Relaxed structures from a DFT study of an adlayer of Cp on Al/Rh-terminated RhAl(110)

They can include metastable forms and reference structures, such as a clean host or a free molecule. Learned potentials proposed many of the starting structures, and made any amorphous part.

A slab (Al56C25H25Rh56), relaxed in rev-vdW-DF2 with the first 56 atoms held:
162
Lattice="14.6469 0 0 -4.8823 12.0831 0 0 0 25" pbc="T T F"
Al 3.662 0 6
Al 10.985 0 6
Rh 1.221 0.863 6
Rh 8.544 0.863 6
Al 6.103 1.726 6
Al 13.426 1.726 6
Rh 3.662 2.589 6
Rh 10.985 2.589 6
Al 1.221 3.452 6
Al 8.544 3.452 6
Rh -1.221 4.315 6
Rh 6.103 4.315 6
Al 3.662 5.178 6
Al 10.985 5.178 6
Rh 1.221 6.042 6
Rh 8.544 6.042 6
Al -1.221 6.905 6
Al 6.103 6.905 6
Rh 3.662 7.768 6
Rh 10.985 7.768 6
Al 1.221 8.631 6
Al 8.544 8.631 6
Rh -1.221 9.494 6
Rh 6.103 9.494 6
Al -3.662 10.357 6
Al 3.662 10.357 6
Rh 1.221 11.22 6
Rh 8.544 11.22 6
Al 0 0 8.114
Al 7.323 0 8.114
Rh 4.882 0.863 8.114
Rh 12.206 0.863 8.114
Al 2.441 1.726 8.114
Al 9.765 1.726 8.114
Rh 0 2.589 8.114
Rh 7.323 2.589 8.114
Al 4.882 3.452 8.114
Al 12.206 3.452 8.114
Rh 2.441 4.315 8.114
Rh 9.765 4.315 8.114
Al 0 5.178 8.114
Al 7.323 5.178 8.114
Rh -2.441 6.042 8.114
Rh 4.882 6.042 8.114
Al 2.441 6.905 8.114
Al 9.765 6.905 8.114
Rh 0 7.768 8.114
Rh 7.323 7.768 8.114
Al -2.441 8.631 8.114
Al 4.882 8.631 8.114
Rh 2.441 9.494 8.114
Rh 9.765 9.494 8.114
Al 0 10.357 8.114
Al 7.323 10.357 8.114
Rh -2.441 11.22 8.114
Rh 4.882 11.22 8.114
Rh 1.227 0.863 10.172
Rh 8.558 0.859 10.197
Al 13.432 1.742 10.236
Rh 3.669 2.589 10.206
Rh 10.999 2.57 10.177
Al 8.551 3.448 10.243
Rh -1.196 4.301 10.176
Rh 6.105 4.301 10.192
Al 10.979 5.178 10.207
Rh 1.24 6.01 10.19
Rh 8.52 6.069 10.185
Al -1.225 6.909 10.22
Rh 3.687 7.752 10.192
Rh 10.964 7.808 10.22
Al 1.231 8.631 10.204
Rh -1.257 9.515 10.213
Rh 6.088 9.486 10.221
Rh 1.205 11.238 10.173
Rh 8.546 11.209 10.17
Al 6.101 1.72 10.258
Al 1.228 3.459 10.254
Al 3.656 5.169 10.268
Al 6.101 6.904 10.264
Al 8.533 8.622 10.275
Al -3.664 10.35 10.273
Al 3.676 10.358 10.267
Al -1.219 12.075 10.263
Al 6.1 12.081 10.256
Rh 9.776 4.329 12.227
Rh 12.186 6.006 12.187
Rh 0.045 7.767 12.187
Rh 2.424 9.493 12.227
Al -0.019 0.049 12.255
Rh 12.231 0.876 12.289
Al 2.467 1.696 12.285
Rh 7.273 2.549 12.339
Rh 0.036 2.598 12.312
Al 12.199 3.459 12.342
Al 7.37 5.115 12.309
Rh 4.903 6.032 12.315
Al 2.448 6.912 12.338
Al 9.765 6.892 12.348
Al 0.005 10.328 12.328
Al 7.333 10.325 12.266
Al 2.473 12.023 12.289
Rh 4.894 0.878 12.357
Al 9.755 1.812 12.398
Al 4.869 3.482 12.411
Rh 2.414 4.277 12.374
Al -0.052 5.234 12.409
Rh 7.252 7.735 12.394
Rh 9.742 9.54 12.376
Rh -2.499 11.231 12.373
Rh 4.954 11.33 12.397
Al -2.369 8.53 12.497
Al 4.807 8.692 12.498
C 5.895 0.786 14.415
C 1.659 3.257 14.45
C 6.269 11.542 14.441
C 12.123 0.556 14.497
C 6.912 1.85 14.476
C 0.216 3.047 14.522
C 5.326 6.234 14.52
C 6.717 6.699 14.47
C -2.651 8.926 14.547
C 10.525 8.952 14.532
C -2.234 10.34 14.525
C 10.067 10.302 14.499
C -3.389 11.178 14.496
C 1.933 4.657 14.612
H 6.593 10.521 14.64
H 2.366 2.473 14.721
H 7.564 6.059 14.732
C 6.721 8.113 14.688
H 1.258 11.829 14.652
H 13.163 0.366 14.765
C 4.641 1.379 14.759
H 7.92 1.611 14.786
C -0.349 4.347 14.845
H 1.463 0.109 14.899
H -0.202 2.128 14.937
H 2.884 5.062 14.949
H 5.075 5.235 14.868
C 0.657 5.301 14.881
C 4.536 7.381 14.886
H 9.922 8.117 14.888
H 9.113 10.621 14.917
H -1.259 10.661 14.892
C 5.01 12.055 14.903
H 3.757 0.809 15.04
C 6.236 3.02 14.984
H -1.407 4.548 15.012
C 5.345 8.509 14.965
H 7.596 8.665 15.028
C 11.425 1.68 15.057
C 4.882 2.748 15.141
H 0.523 6.364 15.082
H 3.462 7.372 15.072
H 6.749 3.944 15.244
H -2.119 8.202 15.168
H 4.141 11.452 15.16
C 10.101 1.337 15.291
H 11.876 2.645 15.286
H 5.013 9.486 15.302
H 4.132 3.427 15.54
H 9.371 2.005 15.741

A slab (Al56C25H25Rh56), relaxed in rev-vdW-DF2 with the first 56 atoms held:
162
Lattice="14.6469 0 0 -4.8823 12.0831 0 0 0 25" pbc="T T F"
Al 3.662 0 6
Al 10.985 0 6
Rh 1.221 0.863 6
Rh 8.544 0.863 6
Al 6.103 1.726 6
Al 13.426 1.726 6
Rh 3.662 2.589 6
Rh 10.985 2.589 6
Al 1.221 3.452 6
Al 8.544 3.452 6
Rh -1.221 4.315 6
Rh 6.103 4.315 6
Al 3.662 5.178 6
Al 10.985 5.178 6
Rh 1.221 6.042 6
Rh 8.544 6.042 6
Al -1.221 6.905 6
Al 6.103 6.905 6
Rh 3.662 7.768 6
Rh 10.985 7.768 6
Al 1.221 8.631 6
Al 8.544 8.631 6
Rh -1.221 9.494 6
Rh 6.103 9.494 6
Al -3.662 10.357 6
Al 3.662 10.357 6
Rh 1.221 11.22 6
Rh 8.544 11.22 6
Al 0 0 8.114
Al 7.323 0 8.114
Rh 4.882 0.863 8.114
Rh 12.206 0.863 8.114
Al 2.441 1.726 8.114
Al 9.765 1.726 8.114
Rh 0 2.589 8.114
Rh 7.323 2.589 8.114
Al 4.882 3.452 8.114
Al 12.206 3.452 8.114
Rh 2.441 4.315 8.114
Rh 9.765 4.315 8.114
Al 0 5.178 8.114
Al 7.323 5.178 8.114
Rh -2.441 6.042 8.114
Rh 4.882 6.042 8.114
Al 2.441 6.905 8.114
Al 9.765 6.905 8.114
Rh 0 7.768 8.114
Rh 7.323 7.768 8.114
Al -2.441 8.631 8.114
Al 4.882 8.631 8.114
Rh 2.441 9.494 8.114
Rh 9.765 9.494 8.114
Al 0 10.357 8.114
Al 7.323 10.357 8.114
Rh -2.441 11.22 8.114
Rh 4.882 11.22 8.114
Al 10.985 0.004 10.246
Rh 1.222 0.868 10.184
Rh 8.551 0.872 10.211
Al 13.439 1.746 10.247
Rh 3.664 2.589 10.18
Rh 10.995 2.567 10.185
Rh -1.19 4.292 10.191
Rh 6.104 4.304 10.201
Al 10.982 5.171 10.205
Rh 1.237 6.016 10.178
Rh 8.527 6.057 10.172
Al -1.221 6.907 10.22
Rh 3.694 7.756 10.22
Rh 10.971 7.804 10.215
Al 1.227 8.632 10.202
Rh -1.257 9.515 10.212
Rh 6.087 9.481 10.233
Rh 1.203 11.24 10.159
Rh 8.547 11.213 10.169
Al 6.105 1.724 10.258
Al 8.541 3.437 10.262
Al 1.222 3.456 10.256
Al 3.665 5.183 10.258
Al 6.102 6.906 10.273
Al 8.543 8.62 10.254
Al -3.664 10.349 10.272
Al 3.671 10.358 10.26
Al -1.231 12.071 10.256
Rh 9.777 4.322 12.227
Rh 12.196 5.998 12.189
Rh 0.037 7.773 12.188
Rh 2.402 9.51 12.218
Al 14.624 0.043 12.267
Rh 4.857 0.862 12.315
Rh 12.236 0.866 12.289
Al 2.472 1.694 12.295
Al 4.829 3.464 12.347
Al 12.205 3.457 12.345
Rh 2.426 4.302 12.324
Al 7.376 5.109 12.308
Al 2.442 6.923 12.334
Al 9.79 6.88 12.333
Al -0.004 10.337 12.327
Al 7.339 10.323 12.256
Al 2.461 12.034 12.275
Rh 7.212 2.547 12.395
Rh 0.062 2.611 12.374
Al -0.031 5.248 12.425
Rh 4.924 6.03 12.352
Rh 7.337 7.708 12.364
Rh 9.742 9.531 12.364
Rh -2.513 11.219 12.377
Rh 4.938 11.332 12.362
Al 9.746 1.821 12.46
Al -2.374 8.526 12.503
Al 4.798 8.726 12.546
C 6.711 1.316 14.38
C 1.201 2.906 14.45
C 5.796 5.981 14.442
C 7.046 6.753 14.443
C 6.215 11.455 14.384
C 11.974 0.543 14.492
H 7.56 0.645 14.526
C 5.357 0.76 14.51
C 1.942 4.167 14.524
C 4.71 6.899 14.512
C 6.705 8.135 14.505
C -2.695 8.91 14.55
C 10.481 8.938 14.52
C -2.275 10.323 14.525
C 10.025 10.29 14.482
C -3.429 11.163 14.483
C -0.194 3.177 14.626
C 5.225 8.283 14.552
H 6.571 10.459 14.638
H 1.665 1.959 14.727
H 0.362 11.782 14.741
C 4.872 11.867 14.679
H 13.001 0.439 14.845
H 5.755 4.955 14.782
H 7.986 6.336 14.809
H 1.425 0.082 14.91
C 11.131 1.622 14.949
C 6.689 2.64 14.94
H 2.955 4.198 14.93
C -0.314 4.601 14.901
C 0.951 5.175 14.858
H 3.721 6.632 14.885
H 9.871 8.107 14.874
H 7.396 8.857 14.941
H -1.312 10.649 14.912
H 9.071 10.617 14.894
C 9.818 1.188 15.046
H -0.919 2.44 14.961
H 1.165 6.231 15.03
H 4.089 11.18 14.998
H -1.246 5.121 15.116
C 4.59 1.746 15.221
H 11.468 2.634 15.171
H 7.564 3.249 15.155
H -2.167 8.189 15.177
H 4.781 8.981 15.271
H 8.995 1.787 15.418
C 5.379 2.859 15.472
H 3.564 1.607 15.56
H 5.054 3.736 16.029

A slab (Al56C30H30Rh56), relaxed in rev-vdW-DF2 with the first 56 atoms held:
172
Lattice="14.6469 0 0 -4.8823 12.0831 0 0 0 25" pbc="T T F"
Al 3.662 0 6
Al 10.985 0 6
Rh 1.221 0.863 6
Rh 8.544 0.863 6
Al 6.103 1.726 6
Al 13.426 1.726 6
Rh 3.662 2.589 6
Rh 10.985 2.589 6
Al 1.221 3.452 6
Al 8.544 3.452 6
Rh -1.221 4.315 6
Rh 6.103 4.315 6
Al 3.662 5.178 6
Al 10.985 5.178 6
Rh 1.221 6.042 6
Rh 8.544 6.042 6
Al -1.221 6.905 6
Al 6.103 6.905 6
Rh 3.662 7.768 6
Rh 10.985 7.768 6
Al 1.221 8.631 6
Al 8.544 8.631 6
Rh -1.221 9.494 6
Rh 6.103 9.494 6
Al -3.662 10.357 6
Al 3.662 10.357 6
Rh 1.221 11.22 6
Rh 8.544 11.22 6
Al 0 0 8.114
Al 7.323 0 8.114
Rh 4.882 0.863 8.114
Rh 12.206 0.863 8.114
Al 2.441 1.726 8.114
Al 9.765 1.726 8.114
Rh 0 2.589 8.114
Rh 7.323 2.589 8.114
Al 4.882 3.452 8.114
Al 12.206 3.452 8.114
Rh 2.441 4.315 8.114
Rh 9.765 4.315 8.114
Al 0 5.178 8.114
Al 7.323 5.178 8.114
Rh -2.441 6.042 8.114
Rh 4.882 6.042 8.114
Al 2.441 6.905 8.114
Al 9.765 6.905 8.114
Rh 0 7.768 8.114
Rh 7.323 7.768 8.114
Al -2.441 8.631 8.114
Al 4.882 8.631 8.114
Rh 2.441 9.494 8.114
Rh 9.765 9.494 8.114
Al 0 10.357 8.114
Al 7.323 10.357 8.114
Rh -2.441 11.22 8.114
Rh 4.882 11.22 8.114
Al 10.983 0.006 10.247
Rh 1.222 0.863 10.17
Rh 8.551 0.872 10.214
Al 13.427 1.742 10.241
Rh 3.662 2.594 10.183
Rh 10.999 2.572 10.18
Al 1.221 3.457 10.25
Rh -1.197 4.299 10.182
Rh 6.11 4.307 10.2
Al 10.992 5.179 10.214
Rh 1.214 6.041 10.199
Rh 8.527 6.061 10.181
Rh 3.661 7.771 10.184
Rh 10.977 7.8 10.223
Al 1.218 8.635 10.248
Rh -1.237 9.486 10.246
Rh 6.097 9.489 10.198
Rh 1.216 11.226 10.183
Rh 8.539 11.211 10.165
Al 6.107 1.728 10.258
Al 8.55 3.449 10.253
Al 3.653 5.174 10.256
Al -1.219 6.913 10.27
Al 6.102 6.899 10.251
Al 8.532 8.61 10.256
Al -3.668 10.342 10.264
Al 3.674 10.374 10.259
Al -1.231 12.074 10.258
Al 14.606 0.04 12.246
Rh 9.79 4.333 12.225
Rh 12.198 6.003 12.223
Rh 4.876 0.901 12.329
Rh 12.212 0.867 12.295
Al 2.471 1.695 12.277
Rh 0.016 2.598 12.325
Al 4.838 3.494 12.327
Rh 2.393 4.298 12.349
Al 7.382 5.143 12.312
Rh 4.88 6.072 12.315
Al 2.476 6.855 12.286
Al 9.781 6.883 12.345
Al 4.841 8.669 12.322
Rh 2.427 9.543 12.307
Rh 9.699 9.502 12.337
Al 7.32 10.318 12.267
Al -0.031 10.416 12.318
Al 2.475 12.064 12.3
Al 9.767 1.812 12.395
Rh 7.259 2.589 12.385
Al 12.204 3.458 12.393
Al -0.053 5.219 12.388
Rh 7.245 7.741 12.379
Rh 0.083 7.824 12.369
Rh -2.544 11.242 12.359
Rh 4.941 11.291 12.377
Al -2.38 8.531 12.562
C 1.581 7.93 14.247
C 6.732 1.291 14.288
C 1.555 2.809 14.338
C 6.77 6.458 14.328
C 6.32 11.369 14.334
H 2.133 6.988 14.396
C 9.806 10.299 14.435
C -3.721 11.258 14.421
H 7.441 0.468 14.457
C 12.002 0.506 14.488
H 2.196 1.933 14.505
H 7.529 5.683 14.518
C 5.345 6.162 14.527
C 10.37 8.988 14.485
C -2.812 9.065 14.534
C 2.28 9.189 14.529
H 6.751 10.38 14.525
C -2.501 10.516 14.487
C 5.303 1.054 14.551
C 0.127 2.772 14.583
C 2.038 4.147 14.625
C 7.046 2.627 14.75
H 3.345 9.188 14.744
C 4.966 11.672 14.714
H 4.964 0.057 14.83
H 1.06 0.186 14.817
H 13.034 0.432 14.834
H 5.01 5.155 14.753
C 6.991 7.818 14.76
C 0.233 8.059 14.754
H 8.829 10.555 14.839
H -0.401 1.867 14.872
H 8.047 3.001 14.95
H -0.441 7.226 14.941
H 9.844 8.109 14.858
H -1.599 10.944 14.914
H 3.059 4.337 14.956
H 7.963 8.22 15.031
H 4.238 10.924 15.02
C 11.112 1.49 15.07
C -0.224 4.067 15.125
C 9.849 0.949 15.207
C 0.901 4.866 15.163
C 4.799 7.292 15.229
C 4.849 2.201 15.303
H -2.301 8.423 15.256
C 1.379 9.974 15.33
H 11.405 2.502 15.351
C 5.878 3.113 15.432
H -1.225 4.357 15.444
C 5.762 8.273 15.362
C 0.18 9.303 15.469
H 0.942 5.865 15.582
H 3.791 7.333 15.633
H 8.996 1.444 15.657
H 3.866 2.292 15.763
H 1.638 10.919 15.806
H 5.63 9.223 15.877
H 5.853 4.027 16.019
H -0.655 9.627 16.083

A slab (Al56C30H30Rh56), relaxed in rev-vdW-DF2 with the first 56 atoms held:
172
Lattice="14.6469 0 0 -4.8823 12.0831 0 0 0 25" pbc="T T F"
Al 3.662 0 6
Al 10.985 0 6
Rh 1.221 0.863 6
Rh 8.544 0.863 6
Al 6.103 1.726 6
Al 13.426 1.726 6
Rh 3.662 2.589 6
Rh 10.985 2.589 6
Al 1.221 3.452 6
Al 8.544 3.452 6
Rh -1.221 4.315 6
Rh 6.103 4.315 6
Al 3.662 5.178 6
Al 10.985 5.178 6
Rh 1.221 6.042 6
Rh 8.544 6.042 6
Al -1.221 6.905 6
Al 6.103 6.905 6
Rh 3.662 7.768 6
Rh 10.985 7.768 6
Al 1.221 8.631 6
Al 8.544 8.631 6
Rh -1.221 9.494 6
Rh 6.103 9.494 6
Al -3.662 10.357 6
Al 3.662 10.357 6
Rh 1.221 11.22 6
Rh 8.544 11.22 6
Al 0 0 8.114
Al 7.323 0 8.114
Rh 4.882 0.863 8.114
Rh 12.206 0.863 8.114
Al 2.441 1.726 8.114
Al 9.765 1.726 8.114
Rh 0 2.589 8.114
Rh 7.323 2.589 8.114
Al 4.882 3.452 8.114
Al 12.206 3.452 8.114
Rh 2.441 4.315 8.114
Rh 9.765 4.315 8.114
Al 0 5.178 8.114
Al 7.323 5.178 8.114
Rh -2.441 6.042 8.114
Rh 4.882 6.042 8.114
Al 2.441 6.905 8.114
Al 9.765 6.905 8.114
Rh 0 7.768 8.114
Rh 7.323 7.768 8.114
Al -2.441 8.631 8.114
Al 4.882 8.631 8.114
Rh 2.441 9.494 8.114
Rh 9.765 9.494 8.114
Al 0 10.357 8.114
Al 7.323 10.357 8.114
Rh -2.441 11.22 8.114
Rh 4.882 11.22 8.114
Al 3.669 0 10.246
Rh 1.22 0.858 10.202
Rh 8.532 0.856 10.233
Rh 3.655 2.595 10.173
Rh 10.993 2.584 10.169
Al 8.54 3.456 10.242
Rh -1.222 4.306 10.194
Rh 6.108 4.33 10.208
Al 10.99 5.189 10.244
Rh 1.211 6.048 10.186
Rh 8.552 6.021 10.186
Rh 11.006 7.749 10.191
Rh 3.656 7.766 10.202
Al 8.546 8.621 10.212
Rh -1.227 9.495 10.196
Rh 6.09 9.506 10.166
Al -3.655 10.351 10.245
Rh 1.239 11.229 10.227
Rh 8.537 11.234 10.165
Al 6.108 12.073 10.235
Al 6.121 1.737 10.276
Al 13.428 1.718 10.25
Al 1.204 3.44 10.258
Al 3.661 5.184 10.252
Al -1.221 6.906 10.253
Al 6.099 6.893 10.259
Al 1.22 8.633 10.265
Al 3.658 10.362 10.267
Rh 7.338 7.781 12.224
Rh 9.751 9.481 12.22
Rh 4.837 0.912 12.309
Rh 12.197 0.866 12.31
Al 9.802 1.702 12.263
Al 2.411 1.78 12.317
Al 4.9 3.433 12.275
Al 12.165 3.462 12.33
Rh 2.413 4.339 12.305
Rh 9.773 4.311 12.282
Al 0.009 5.126 12.298
Rh -2.419 6.05 12.342
Al 2.368 6.941 12.347
Rh -0.062 7.757 12.346
Al 4.934 8.569 12.303
Al 0.026 10.312 12.27
Al 7.361 10.329 12.336
Rh 4.93 11.176 12.326
Al -4.854 12.015 12.303
Rh -0.08 2.55 12.371
Rh 7.375 2.704 12.362
Rh 4.767 6.016 12.383
Al 9.757 6.919 12.365
Al -2.498 8.68 12.402
Rh 2.49 9.509 12.367
Rh -2.405 11.28 12.362
Al 7.294 5.281 12.48
Al 7.292 0.107 12.55
C 14.029 1.181 14.315
C -1.153 6.215 14.347
C -0.986 11.379 14.261
C 8.555 2.85 14.403
C 4.186 4.872 14.403
C 3.546 9.449 14.409
C 4.774 10.258 14.397
H -0.455 10.431 14.411
H 0.151 0.415 14.478
C 4.609 0.546 14.528
C 12.623 0.853 14.544
C 9.45 4.009 14.478
H 4.982 4.138 14.541
C 2.79 4.428 14.525
H -0.606 5.287 14.537
C 2.429 10.327 14.512
C 4.387 11.628 14.454
C 2.905 11.735 14.54
C 12.081 6.326 14.609
C -0.534 7.52 14.58
H 8.893 1.853 14.672
C -0.404 2.553 14.712
C 7.224 3.297 14.676
H 2.559 3.38 14.702
H 3.541 8.422 14.743
C -2.354 11.54 14.709
H 5.661 0.533 14.794
H 10.476 3.886 14.818
H 5.727 9.867 14.759
H 7.45 11.922 14.827
H 9.943 0.295 14.864
C 8.633 5.115 14.909
H 11.447 5.486 14.874
H -3.026 10.717 14.945
H 6.421 2.636 14.999
H 0.566 2.962 14.983
C 7.309 4.709 15.008
C 4.263 6.181 14.99
H 0.49 7.595 14.95
H 1.488 10.017 14.966
H 8.997 6.121 15.118
C -2.792 7.661 15.116
C -1.597 8.35 15.122
C 12.055 2.007 15.199
H 5.175 6.744 15.176
H 7.402 0.292 15.345
C 3.686 1.375 15.259
C 13.001 3.011 15.29
C 2.107 5.446 15.263
C 2.46 0.746 15.355
H 6.497 5.321 15.381
H 10.891 8.049 15.446
C 2.981 6.488 15.536
H -1.465 9.341 15.542
H 11.043 2.056 15.596
H 1.081 5.378 15.619
H 3.95 2.327 15.716
H 12.85 3.982 15.759
H 1.592 1.132 15.884
H 2.732 7.373 16.119

A slab (Al56C30H30Rh56), relaxed in rev-vdW-DF2 with the first 56 atoms held:
172
Lattice="14.6469 0 0 -4.8823 12.0831 0 0 0 25" pbc="T T F"
Al 3.662 0 6
Al 10.985 0 6
Rh 1.221 0.863 6
Rh 8.544 0.863 6
Al 6.103 1.726 6
Al 13.426 1.726 6
Rh 3.662 2.589 6
Rh 10.985 2.589 6
Al 1.221 3.452 6
Al 8.544 3.452 6
Rh -1.221 4.315 6
Rh 6.103 4.315 6
Al 3.662 5.178 6
Al 10.985 5.178 6
Rh 1.221 6.042 6
Rh 8.544 6.042 6
Al -1.221 6.905 6
Al 6.103 6.905 6
Rh 3.662 7.768 6
Rh 10.985 7.768 6
Al 1.221 8.631 6
Al 8.544 8.631 6
Rh -1.221 9.494 6
Rh 6.103 9.494 6
Al -3.662 10.357 6
Al 3.662 10.357 6
Rh 1.221 11.22 6
Rh 8.544 11.22 6
Al 0 0 8.114
Al 7.323 0 8.114
Rh 4.882 0.863 8.114
Rh 12.206 0.863 8.114
Al 2.441 1.726 8.114
Al 9.765 1.726 8.114
Rh 0 2.589 8.114
Rh 7.323 2.589 8.114
Al 4.882 3.452 8.114
Al 12.206 3.452 8.114
Rh 2.441 4.315 8.114
Rh 9.765 4.315 8.114
Al 0 5.178 8.114
Al 7.323 5.178 8.114
Rh -2.441 6.042 8.114
Rh 4.882 6.042 8.114
Al 2.441 6.905 8.114
Al 9.765 6.905 8.114
Rh 0 7.768 8.114
Rh 7.323 7.768 8.114
Al -2.441 8.631 8.114
Al 4.882 8.631 8.114
Rh 2.441 9.494 8.114
Rh 9.765 9.494 8.114
Al 0 10.357 8.114
Al 7.323 10.357 8.114
Rh -2.441 11.22 8.114
Rh 4.882 11.22 8.114
Rh 1.254 0.843 10.223
Rh 8.554 0.871 10.212
Al 13.427 1.732 10.212
Rh 3.662 2.564 10.233
Rh 10.97 2.608 10.177
Rh -1.236 4.345 10.191
Rh 6.104 4.307 10.202
Al 3.662 5.17 10.247
Rh 1.217 6.034 10.194
Rh 8.543 6.044 10.178
Al -1.217 6.898 10.25
Al 6.097 6.901 10.248
Rh 3.663 7.763 10.184
Rh 10.976 7.764 10.195
Al 1.227 8.624 10.245
Al 8.546 8.635 10.247
Rh -1.223 9.486 10.17
Rh 6.098 9.506 10.188
Rh 1.227 11.222 10.179
Rh 8.561 11.2 10.178
Al 10.986 0.008 10.251
Al 6.106 1.724 10.273
Al 1.226 3.445 10.262
Al 8.542 3.45 10.252
Al 10.998 5.18 10.259
Al -3.678 10.351 10.256
Al 3.666 10.361 10.254
Al -1.228 12.08 10.268
Rh 12.233 0.876 12.224
Rh -0.049 2.594 12.218
Al -0.009 0.021 12.339
Al 7.326 0.041 12.283
Al 4.913 3.387 12.323
Rh 2.505 4.344 12.325
Rh 9.763 4.302 12.303
Al 7.298 5.223 12.298
Rh 4.879 5.999 12.347
Al 2.413 6.948 12.29
Al 9.769 6.858 12.348
Rh -0.015 7.749 12.322
Rh 7.356 7.776 12.3
Al -2.478 8.634 12.27
Al 4.911 8.584 12.294
Rh 2.481 9.482 12.327
Al 0.036 10.29 12.259
Al 7.314 10.421 12.302
Rh -2.433 11.15 12.341
Rh 4.882 0.764 12.366
Al 9.85 1.692 12.39
Rh 7.393 2.604 12.387
Al 12.204 3.441 12.391
Al 0.037 5.125 12.403
Rh -2.404 6.066 12.36
Rh 9.722 9.437 12.375
Rh 4.87 11.153 12.378
Al 2.358 1.811 12.541
C 3.403 5.914 14.234
C 7.963 3.874 14.325
C 3.363 11.075 14.264
H 2.785 6.816 14.372
C -1.861 7.229 14.364
C 8.496 9.478 14.374
C -1.62 11.02 14.444
C -0.376 11.815 14.438
H 2.819 12.021 14.421
C 4.143 1.111 14.485
C 2.667 1.237 14.519
C 9.397 4.131 14.497
H 7.22 4.66 14.494
C -0.443 7.547 14.538
C 7.602 8.314 14.479
C -2.716 11.937 14.479
C 2.869 4.61 14.64
C -2.047 5.827 14.634
H -2.636 7.97 14.572
C 2.683 9.815 14.589
H 8.133 10.493 14.583
C 7.697 2.521 14.73
C 4.784 5.979 14.685
H 6.558 8.457 14.739
C 4.734 10.964 14.735
H 1.813 4.423 14.817
H 9.731 5.117 14.813
C 9.803 9.049 14.789
H 1.619 9.782 14.825
H -1.658 10.007 14.844
H 4.799 1.87 14.897
H 11.655 5.377 14.927
H 5.304 6.916 14.864
H -0.132 8.52 14.924
H 0.559 11.439 14.855
H -3.707 11.683 14.855
H 5.396 11.805 14.916
H 6.717 2.165 15.041
C 0.162 6.336 15.049
C 9.939 2.936 15.113
C -0.766 5.311 15.076
C 8.379 7.269 15.094
H 10.607 9.722 15.077
H 2.193 1.933 15.216
C 8.936 2 15.266
C 9.683 7.697 15.275
H 10.98 2.808 15.412
H -0.588 4.283 15.393
H 1.185 6.268 15.401
H 7.976 6.308 15.402
C 3.613 9.057 15.387
C 3.88 4.014 15.465
C 5.007 4.811 15.49
C 4.814 9.736 15.474
H 10.481 7.123 15.741
H 9.04 1.037 15.754
H 3.38 8.127 15.902
H 3.74 3.115 16.059
H 5.895 4.623 16.092
H 5.667 9.441 16.081
